Relaxed crystal structures

Ac3S4 (I-43d), relaxed in r2SCAN:
{"group": "I-43d", "cell": {"a": 9.05}, "sites": [["Ac", "12a", 0.375, 0, 0.25], ["S", "16c", 0.0755, 0.0755, 0.0755]]}

La3O4 (R-3m), relaxed in r2SCAN:
{"group": "R-3m", "cell": {"a": 3.84, "c": 27.731}, "sites": [["La", "3a", 0, 0, 0], ["La", "6c", 0, 0, 0.2246], ["O", "6c", 0, 0, 0.1346], ["O", "6c", 0, 0, 0.3837]]}

Ac3Se4 (I-43d), relaxed in r2SCAN:
{"group": "I-43d", "cell": {"a": 9.395}, "sites": [["Ac", "12a", 0.375, 0, 0.25], ["Se", "16c", 0.0755, 0.0755, 0.0755]]}

La3O4 (P-3m1), relaxed in r2SCAN:
{"group": "P-3m1", "cell": {"a": 3.966, "c": 18.938}, "sites": [["La", "2d", "1/3", "2/3", 0.0979], ["La", "2d", "1/3", "2/3", 0.4186], ["La", "2d", "1/3", "2/3", 0.7388], ["O", "2d", "1/3", "2/3", 0.2272], ["O", "2d", "1/3", "2/3", 0.5472], ["O", "2d", "1/3", "2/3", 0.8688], ["O", "2c", 0, 0, 0.3398]]}

Ac3O4 (P-3m1), relaxed in r2SCAN:
{"group": "P-3m1", "cell": {"a": 4.125, "c": 19.651}, "sites": [["Ac", "2d", "1/3", "2/3", 0.0994], ["Ac", "2d", "1/3", "2/3", 0.4187], ["Ac", "2d", "1/3", "2/3", 0.7373], ["O", "2d", "1/3", "2/3", 0.2279], ["O", "2d", "1/3", "2/3", 0.5465], ["O", "2d", "1/3", "2/3", 0.866], ["O", "2c", 0, 0, 0.3407]]}

Ac3O4 (P-3m1), relaxed in PBEsol:
{"group": "P-3m1", "cell": {"a": 4.09, "c": 19.433}, "sites": [["Ac", "2d", "1/3", "2/3", 0.1003], ["Ac", "2d", "1/3", "2/3", 0.4186], ["Ac", "2d", "1/3", "2/3", 0.7364], ["O", "2d", "1/3", "2/3", 0.2285], ["O", "2d", "1/3", "2/3", 0.5465], ["O", "2d", "1/3", "2/3", 0.8655], ["O", "2c", 0, 0, 0.3409]]}

Gd3O4 (P-3m1), relaxed in r2SCAN:
{"group": "P-3m1", "cell": {"a": 3.751, "c": 18.082}, "sites": [["Gd", "2d", "1/3", "2/3", 0.0939], ["Gd", "2d", "1/3", "2/3", 0.4184], ["Gd", "2d", "1/3", "2/3", 0.7422], ["O", "2d", "1/3", "2/3", 0.224], ["O", "2d", "1/3", "2/3", 0.5475], ["O", "2d", "1/3", "2/3", 0.8729], ["O", "2c", 0, 0, 0.3381]]}

Ac3O4 (I-43d), relaxed in r2SCAN:
{"group": "I-43d", "cell": {"a": 7.835}, "sites": [["Ac", "12a", 0.375, 0, 0.25], ["O", "16c", 0.0748, 0.0748, 0.0748]]}

Ac3O4 (P-31m), relaxed in r2SCAN:
{"group": "P-31m", "cell": {"a": 7.141, "c": 6.45}, "sites": [["Ac", "6k", 0.3396, 0, 0.2517], ["O", "6k", 0.3311, 0, 0.6431], ["O", "2c", "1/3", "2/3", 0]]}

Ac3O4 (P-3m1), relaxed in r2SCAN:
{"group": "P-3m1", "cell": {"a": 4.1, "c": 48.715}, "sites": [["Ac", "1a", 0, 0, 0], ["Ac", "2d", "1/3", "2/3", 0.0782], ["Ac", "2d", "1/3", "2/3", 0.2082], ["Ac", "2d", "1/3", "2/3", 0.3376], ["Ac", "2d", "1/3", "2/3", 0.467], ["Ac", "2d", "1/3", "2/3", 0.5965], ["Ac", "2d", "1/3", "2/3", 0.7259], ["Ac", "2d", "1/3", "2/3", 0.8554], ["O", "2d", "1/3", "2/3", 0.1303], ["O", "2d", "1/3", "2/3", 0.2599], ["O", "2d", "1/3", "2/3", 0.3893], ["O", "2d", "1/3", "2/3", 0.5187], ["O", "2d", "1/3", "2/3", 0.6482], ["O", "2d", "1/3", "2/3", 0.7776], ["O", "2d", "1/3", "2/3", 0.9073], ["O", "2c", 0, 0, 0.1764], ["O", "2c", 0, 0, 0.3058], ["O", "2c", 0, 0, 0.4353]]}
